Relaxed surfaces of BeHgTe2 (I-42d)

Miller indices refer to the conventional cell with roughly a = 6.1 Å, c = 11.8 Å. A slab's termination, or an adsorbate's site, needn't be the most stable one. Unless it was free, the lattice is the bulk crystal's, which may come from another functional.

A (110) slab (6 Be, 6 Hg and 12 Te atoms), relaxed in r2SCAN:
24
Lattice="7.3669 0 0 -2.2187 7.0248 0 0 0 25.6" pbc="T T F"
Te -1.116 5.92 6.943
Te 3.852 2.93 7.406
Hg 3.368 0.231 7.831
Be 6.044 3.768 7.919
Te 0.279 2.731 9.327
Hg -2.131 6.901 9.392
Be 2.64 3.471 9.471
Te 2.618 5.907 9.821
Te 3.701 2.39 11.452
Hg -1.05 3.447 11.77
Be 1.536 6.963 11.764
Te -0.833 6.275 11.873
Te 2.85 6.275 13.727
Hg 2.634 3.447 13.83
Be -2.148 6.963 13.836
Te 0.017 2.39 14.148
Te -1.065 5.907 15.779
Be -1.044 3.471 16.129
Hg 1.553 6.901 16.208
Te 3.962 2.731 16.273
Be 2.361 3.768 17.681
Hg 7.052 0.231 17.769
Te 0.168 2.93 18.194
Te 2.567 5.92 18.657

A (102) slab (10 Be, 10 Hg and 20 Te atoms), relaxed in r2SCAN:
40
Lattice="6.1584 0 0 0 17.1154 0 0 0 23.2575" pbc="T T F"
Te 1.621 4.71 6.963
Te 1.19 0.056 7.206
Te 1.862 8.637 7.171
Te 1.43 12.56 7.437
Hg 2.711 2.309 7.785
Be 2.764 6.571 7.906
Hg 2.729 14.974 7.874
Be 2.774 10.676 7.987
Hg 0.194 4.299 9.377
Hg 0.163 8.563 9.43
Te 4.691 10.888 9.357
Te 5.042 14.966 9.434
Be 0.121 17.113 9.393
Be 0.077 12.808 9.455
Te 4.758 1.946 9.643
Te 4.436 6.428 9.584
Te 1.615 0.176 11.381
Hg 3.144 14.908 11.543
Be 3.21 2.076 11.557
Te 1.96 4.202 11.629
Te 1.277 12.76 11.629
Be 3.21 6.329 11.701
Hg 3.144 10.612 11.715
Te 1.615 8.228 11.877
Te 4.758 6.459 13.614
Te 4.436 1.977 13.673
Te 5.042 10.554 13.823
Be 0.077 12.712 13.803
Hg 0.163 16.957 13.828
Hg 0.194 4.106 13.88
Be 0.121 8.408 13.864
Te 4.691 14.632 13.901
Be 2.774 14.844 15.27
Be 2.764 1.834 15.352
Hg 2.729 10.546 15.384
Hg 2.711 6.096 15.472
Te 1.43 12.961 15.821
Te 1.19 8.349 16.051
Te 1.862 16.884 16.086
Te 1.621 3.695 16.294

A (114) slab (10 Be, 10 Hg and 20 Te atoms), relaxed in r2SCAN with the first 12 atoms held:
40
Lattice="8.7093 0 0 4.3547 10.5432 0 0 0 26.7867" pbc="T T F"
Te 6.305 2.451 12.038
Be 6.532 10.171 12.166
Hg 10.887 10.171 12.166
Te 2.404 2.076 12.294
Te 8.936 5.924 13.266
Be 4.355 3.101 13.393
Hg 8.709 3.101 13.393
Te 4.128 5.549 13.521
Te 6.305 9.397 14.493
Hg 6.532 6.574 14.62
Be 10.887 6.574 14.62
Te 11.113 9.022 14.748
Te 6.112 9.757 6.956
Hg 6.441 7.421 8.15
Te 4.564 2.695 8.196
Te 8.464 2.294 8.374
Be 0.429 0.102 8.746
Hg 3.864 0.162 8.788
Te 10.55 6.101 9.384
Be 6.508 3.01 9.63
Hg 2.127 3.292 9.655
Te 6.681 5.534 10.006
Te 4.578 9.494 10.829
Hg 4.06 6.608 10.914
Be 8.752 6.61 10.912
Te 8.483 9.11 11.054
Te 4.411 2.372 15.738
Be 4.345 10.046 15.869
Te 8.486 1.986 15.965
Hg 8.74 10.087 15.965
Be 6.499 3.16 16.438
Te 10.595 5.628 16.899
Te 6.594 5.398 17.319
Be 8.575 6.694 17.627
Hg 1.863 2.798 17.712
Hg 4.169 6.984 17.716
Te 4.495 9.593 18.28
Te 8.737 8.841 18.519
Be 6.765 10.113 18.856
Te 2.797 1.633 19.895

A (103) slab (16 Be, 16 Hg and 32 Te atoms), relaxed in r2SCAN with the first 22 atoms held:
64
Lattice="11.4071 0 0 3.3248 11.8596 0 0 0 27.5865" pbc="T T F"
Be 8.569 0.796 11.711
Be 10.232 6.725 11.711
Te 10.919 1.403 12.127
Te 12.581 7.333 12.127
Be 2.866 5.592 12.544
Be 4.528 11.522 12.544
Te 3.38 0.651 13.134
Te 5.042 6.581 13.134
Hg 6.907 4.46 13.377
Hg 8.569 10.389 13.377
Te 9.43 5.684 13.793
Te 11.092 11.614 13.793
Hg 10.948 3.327 14.21
Hg 12.611 9.256 14.21
Te 2.237 4.17 14.453
Te 3.899 10.1 14.453
Be 3.582 2.194 15.043
Be 5.245 8.123 15.043
Te 5.932 2.801 15.459
Te 7.594 8.731 15.459
Be 7.623 1.061 15.876
Be 9.286 6.991 15.876
Te 7.619 2.922 6.989
Hg 9.838 1.635 7.55
Te 1.128 1.433 7.656
Te 2.61 7.424 7.651
Hg 11.751 6.312 8.413
Te 6.218 6.085 8.496
Te 4.564 0.058 8.608
Be 3.917 5.826 8.87
Be 7.575 4.117 9.012
Be 5.561 11.626 8.952
Te 11.684 11.264 9.674
Be 9.418 10.53 9.778
Te 9.902 5.071 9.86
Hg 11.951 2.952 10.004
Hg 13.399 9.105 10.023
Te 3.053 4.276 10.487
Te 4.635 10.14 10.532
Hg 4.597 1.831 10.812
Hg 6.142 7.69 10.76
Te 7.226 2.81 11.125
Te 8.832 8.665 11.124
Te 9.814 2.086 16.461
Te 11.489 7.931 16.469
Hg 1.853 5.692 16.824
Hg 3.494 11.755 16.76
Te 2.769 1.098 17.083
Te 4.405 7.057 17.066
Hg 5.905 4.647 17.596
Hg 7.789 10.677 17.559
Te 8.73 5.421 17.751
Be 11.958 9.833 17.818
Te 10.385 11.622 17.912
Be 10.23 3.344 18.578
Be 4.407 8.841 18.64
Be 2.819 2.84 18.695
Te 13.974 10.267 18.99
Te 12.414 4.306 19.066
Hg 7.716 7.434 19.161
Te 6.321 9.552 19.899
Hg 7.044 2.392 20.043
Te 4.659 3.659 19.96
Te 9.605 2.349 20.61
